Relaxed structures: P63/mmc Sm(0001) on Im-3m Cr(111)

4 cells of Sm(0001) on 3 of Cr(111), with [2-1-10] along [1-21]; the film is strained by −0.5% and −0.5% in the plane and +0.3% along its normal. The learned potential PET-MAD placed the film on the substrate, for up to three pairs of terminations. DFT then relaxed up to 6 Å on each side of the interface, with the rest of the substrate held and the rest of the film rigid, and the same atoms of each slab alone.

The interface (Cr42Sm16), relaxed in r2SCAN+rVV10:
58
Lattice="0 7.2279 0 -6.2595 -3.6139 0 0 0 35.84" pbc="T T F"
Cr -4.173 -2.409 7.101
Cr -2.086 1.205 7.101
Cr 0 4.819 7.101
Cr -4.173 0 7.953
Cr 0 0 7.953
Cr -2.086 3.614 7.953
Cr -2.086 -1.205 8.805
Cr -4.173 2.409 8.805
Cr 0 2.409 8.805
Cr -4.173 -2.409 9.657
Cr -2.086 1.205 9.657
Cr 0 4.819 9.657
Cr -4.173 0 10.509
Cr 0 0 10.509
Cr -2.086 3.614 10.509
Cr -2.086 -1.205 11.361
Cr -4.173 2.409 11.361
Cr 0 2.409 11.361
Cr -4.173 -2.409 12.212
Cr -2.086 1.205 12.212
Cr 0 4.819 12.212
Cr -4.174 0.001 13.06
Cr -2.085 3.615 13.06
Cr 0 7.226 13.06
Cr -2.09 -1.203 13.924
Cr -4.17 2.411 13.924
Cr 0 2.406 13.924
Cr -4.173 -2.409 14.774
Cr -2.086 1.205 14.775
Cr 0 4.819 14.765
Cr -4.177 0.003 15.607
Cr -2.082 3.617 15.608
Cr 0 7.223 15.607
Cr -2.119 -1.185 16.494
Cr -4.14 2.428 16.495
Cr 0 2.372 16.496
Cr -0.001 4.82 17.306
Cr -2.087 1.205 17.396
Cr -4.173 4.818 17.397
Cr -4.311 0.082 18.088
Cr -1.946 3.689 18.09
Cr -0.005 7.07 18.088
Sm -6.252 -1.862 19.926
Sm -2.667 -0.883 19.928
Sm -3.613 2.744 19.927
Sm -0.009 4.819 20.344
Sm -4.181 -2.398 23.006
Sm -0.983 -0.511 23.076
Sm -4.149 1.114 23.08
Sm -1.158 3.038 23.08
Sm -3.146 -0.594 26.016
Sm -0.016 1.213 26.016
Sm -3.146 3.02 26.016
Sm -0.016 4.827 26.016
Sm -5.238 -0.604 28.812
Sm -2.108 1.203 28.812
Sm -5.238 3.01 28.812
Sm -2.108 4.817 28.812

The strained slab of P63/mmc Sm(0001) alone (Sm16), relaxed in r2SCAN+rVV10:
16
Lattice="0 7.2279 0 -6.2595 -3.6139 0 0 0 21.6" pbc="T T F"
Sm -3.151 -0.608 6.467
Sm -0.021 1.199 6.467
Sm -3.151 3.006 6.467
Sm -0.021 4.813 6.467
Sm -4.192 -2.41 9.271
Sm -1.062 -0.603 9.271
Sm -4.192 1.204 9.271
Sm -1.062 3.011 9.271
Sm -3.142 -0.592 12.249
Sm -0.012 1.215 12.249
Sm -3.142 3.022 12.249
Sm -0.012 4.829 12.249
Sm -5.234 -0.602 15.045
Sm -2.104 1.205 15.045
Sm -5.234 3.012 15.045
Sm -2.104 4.819 15.045
